Relaxed point defects in FeSbGa2Ni12 (I4/mmm)

Each is one defect in a periodic cell, named by the atoms that it adds and removes. Nearby atoms may have rearranged, and its site needn't be the most stable one. Unless it was free, the lattice is the bulk crystal's, which may come from another functional.

One interstitial H atom (Fe4Ga8HNi48Sb4, net moment 28.5 μB), relaxed in r2SCAN with the lattice free:
65
Lattice="7.1456 7.1456 0 7.1473 -7.1473 0.0022 -0.0003 -7.1454 -7.1571" pbc="T T T"
Ni 8.879 -12.533 -7.143
Ga 7.13 -10.71 -7.145
Sb 10.695 -10.704 -7.135
Ni 5.379 -8.892 -7.142
Ni 8.881 -8.89 -7.142
Ni 12.523 -8.888 -7.143
Fe 7.141 -7.151 -7.128
Ga 3.552 -7.143 -7.144
Ga 10.701 -7.139 -7.145
Fe 14.274 -7.138 -7.143
Ni 5.376 -5.385 -7.119
Ni 8.883 -5.389 -7.142
Ni 12.524 -5.387 -7.145
Ga 7.134 -3.561 -7.144
Sb 10.7 -3.564 -7.143
Ni 8.878 -1.742 -7.146
Ni 7.131 -12.479 -5.395
Ni 7.131 -8.945 -5.391
Ni 1.787 -7.137 -5.398
Ni 5.325 -7.141 -5.392
Ni 8.935 -7.14 -5.391
Ni 12.47 -7.14 -5.395
Ni 7.131 -5.334 -5.392
Ni 7.128 -1.796 -5.398
Ni 3.554 -5.37 -5.316
Ni 10.699 -5.369 -5.319
Ni 1.751 -3.564 -5.316
Ni 5.361 -3.563 -5.316
Ni 8.895 -3.563 -5.32
Ni 12.506 -3.562 -5.319
Ni 3.555 -1.76 -5.316
Ni 10.699 -1.758 -5.32
Sb 7.13 -7.139 -3.568
Ga 10.696 -7.142 -3.567
Ni 1.806 -5.316 -3.569
Ni 5.307 -5.316 -3.566
Ni 8.947 -5.314 -3.569
Ni 12.455 -5.318 -3.592
Fe 3.556 -3.565 -3.568
Ga 7.129 -3.564 -3.567
Fe 10.689 -3.552 -3.583
Ga 14.278 -3.56 -3.567
Ni 1.805 -1.814 -3.567
Ni 5.307 -1.815 -3.569
Ni 8.949 -1.813 -3.569
Ni 12.451 -1.811 -3.569
Sb 7.136 0.001 -3.576
Ga 10.7 0.007 -3.567
Ni 3.556 -5.369 -1.816
Ni 10.675 -5.367 -1.813
Ni 1.756 -3.562 -1.817
Ni 5.359 -3.565 -1.816
Ni 8.897 -3.563 -1.817
Ni 12.503 -3.538 -1.813
Ni 3.553 -1.765 -1.817
Ni 10.699 -1.761 -1.817
H 5.342 1.795 -1.778
Ni 7.129 -5.335 -1.738
Ni 7.131 -1.797 -1.737
Ni 1.782 0.006 -1.739
Ni 5.327 -0.019 -1.741
Ni 8.933 0.005 -1.737
Ni 12.471 0.008 -1.738
Ni 7.156 1.809 -1.741
Ni 7.13 5.355 -1.739
